Relaxed point defects in TmPdAs (Pnma)

Each is one defect in a periodic cell, named by the atoms that it adds and removes. Nearby atoms may have rearranged, and its site needn't be the most stable one. Unless it was free, the lattice is the bulk crystal's, which may come from another functional.

One interstitial H atom (As8HPd8Tm8), relaxed in r2SCAN with the lattice free:
25
Lattice="0 -8.0837 0 7.0805 20.2092 -0.0771 -0.0878 -20.2092 7.8549" pbc="T T T"
Pd 2.847 -1.022 0.436
H 0.342 -1.022 0.529
Pd 2.326 3.02 0.491
As 5.392 7.062 0.932
As 4.978 11.104 0.901
Tm 0.215 -10.992 1.442
Tm 0.215 -7.218 1.442
Tm 3.732 -3.044 2.382
Tm 3.732 1.001 2.382
As 1.809 -9.105 2.984
As 1.702 -5.063 2.967
Pd 5.999 3.02 3.342
Pd 6.032 7.062 3.405
Pd 0.95 -15.191 4.394
Pd 0.95 -11.104 4.394
As 5.228 -3.045 4.794
As 5.228 1.002 4.794
Tm 3.271 -9.105 5.447
Tm 3.263 -5.063 5.375
Tm 6.828 -1.022 6.324
Tm 6.814 3.02 6.28
As 1.729 -19.227 6.862
As 1.729 -15.151 6.862
Pd 4.698 -11.143 7.268
Pd 4.698 -7.067 7.268
